Relaxed structures: K2IrCl2Br4

Films of K2IrCl2Br4 with (001) faces were cut to different thicknesses. Each has the bulk's composition, and bare surfaces. Indices refer to the conventional cell of the ordered crystal (C2/m). The in-plane lattice was held at the bulk's, and all atoms relaxed.

K2IrCl2Br4 (C2/m), spin-polarized, relaxed in vdW-DF-cx (SIESTA) (doubtful):
{"group": "C2/m", "cell": {"a": 11.96, "b": 7.196, "c": 7.355, "beta": 127.39}, "sites": [["Br", "8j", 0.0247, 0.2438, 0.7849], ["Cl", "4i", 0.244, 0, 0.2821], ["Ir", "2a", 0, 0, 0], ["K", "4i", 0.2489, 0, 0.7246]]}

The (001) surface of K2IrCl2Br4 (C2/m), 5.8 Å film, spin-polarized, relaxed in r2SCAN (our DFT code):
9
Lattice="7.0397 0.0705 0 -3.2896 6.2243 0 0 0 16.2551" pbc="T T F"
Br 3.203 0.309 6.662
Br 5.003 3.331 6.662
Cl 1.616 3.302 6.819
K 6.707 0.269 6.984
Ir 3.262 2.321 8.128
K -0.183 4.374 9.271
Cl 4.907 1.341 9.436
Br 1.52 1.312 9.593
Br 3.32 4.333 9.593

The (001) surface of K2IrCl2Br4 (C2/m), 5.8 Å film, spin-polarized, relaxed in PBEsol (our DFT code):
9
Lattice="6.9865 -0.0002 0 -3.3264 6.1438 0 0 0 16.2551" pbc="T T F"
Br 3.141 0.271 6.653
Br 4.917 3.252 6.653
Cl 1.547 3.24 6.86
K 6.638 0.207 6.999
Ir 3.214 2.247 8.128
K -0.209 4.287 9.256
Cl 4.881 1.254 9.395
Br 1.512 1.242 9.602
Br 3.288 4.223 9.602

The (001) surface of K2IrCl2Br4 (C2/m), 5.8 Å film, spin-polarized, relaxed in vdW-DF-cx (SIESTA):
9
Lattice="6.9764 0.0327 0 -3.2927 6.1506 0 0 0 16.2551" pbc="T T F"
Br 3.145 0.279 6.62
Br 4.935 3.285 6.62
Cl 1.545 3.269 6.836
K 6.635 0.236 6.975
Ir 3.22 2.27 8.128
K -0.194 4.304 9.28
Cl 4.896 1.272 9.419
Br 1.505 1.256 9.635
Br 3.296 4.262 9.635

The (001) surface of K2IrCl2Br4 (C2/m), 11.7 Å film, spin-polarized, relaxed in vdW-DF-cx (SIESTA) (doubtful):
18
Lattice="6.9764 0.0327 0 -3.2927 6.1506 0 0 0 22.0871" pbc="T T F"
Br 3.267 0.201 6.646
Br 5.062 3.215 6.646
Cl 1.676 3.19 6.917
K 6.782 0.149 6.957
Ir 3.376 2.178 8.173
Cl 5.079 1.163 9.402
K -0.08 4.237 9.404
Br 1.677 1.159 9.69
Br 3.463 4.157 9.69
Br -0.778 2.622 12.397
Br 1.008 5.619 12.397
K 2.765 2.542 12.683
Cl -2.394 5.615 12.685
Ir -0.691 4.601 13.914
K 6.172 0.512 15.13
Cl 1.009 3.588 15.17
Br 2.711 0.427 15.442
Br 4.599 3.596 15.442

The (001) surface of K2IrCl2Br4 (C2/m), 17.5 Å film, spin-polarized, relaxed in r2SCAN (our DFT code):
27
Lattice="7.0397 0.0705 0 -3.2896 6.2243 0 0 0 27.9191" pbc="T T F"
Br 3.225 0.279 6.648
Cl 1.639 3.288 6.57
Br 5.04 3.326 6.648
K 6.651 0.302 6.828
Ir 3.193 2.363 8
Br 1.366 1.413 9.402
Br 3.158 4.421 9.402
Cl 4.745 1.437 9.476
K -0.312 4.451 9.512
K 3.163 2.38 12.302
Cl -1.887 5.389 12.281
Br -0.329 2.413 12.737
Br 1.471 5.435 12.737
Ir -0.516 4.572 13.96
Br 2.586 0.507 15.182
Br 4.536 3.779 15.182
K 6.134 0.61 15.617
Cl 0.854 3.756 15.638
Cl 4.551 1.553 18.443
K -0.72 4.694 18.408
Br 0.891 1.507 18.517
Br 2.849 4.794 18.517
Ir 6.104 0.628 19.919
K 2.646 2.688 21.091
Br -0.968 2.641 21.271
Cl -2.672 5.856 21.35
Br 0.967 5.888 21.271

The (001) surface of K2IrCl2Br4 (C2/m), 17.5 Å film, spin-polarized, relaxed in PBEsol (our DFT code):
27
Lattice="6.9865 -0.0002 0 -3.3264 6.1438 0 0 0 27.9191" pbc="T T F"
Br 2.913 0.399 6.678
Br 4.696 3.392 6.678
Cl 1.306 3.384 6.802
K 6.353 0.377 6.955
Ir 2.946 2.407 8.105
Br 1.209 1.42 9.546
Cl 4.575 1.437 9.459
K -0.468 4.441 9.485
Br 2.987 4.404 9.546
K 3.091 2.321 12.335
Cl -1.942 5.319 12.301
Br -0.378 2.364 12.732
Br 1.401 5.351 12.732
Ir -0.558 4.494 13.96
Br 2.59 0.48 15.188
Br 4.471 3.638 15.188
K 6.107 0.524 15.584
Cl 0.827 3.67 15.618
Br 1.002 1.425 18.373
K -0.648 4.548 18.434
Br 2.884 4.584 18.373
Cl 4.623 1.408 18.46
Ir 6.251 0.438 19.814
K 2.845 2.467 20.964
Cl -2.421 5.604 21.117
Br -0.702 2.446 21.241
Br 1.175 5.596 21.241
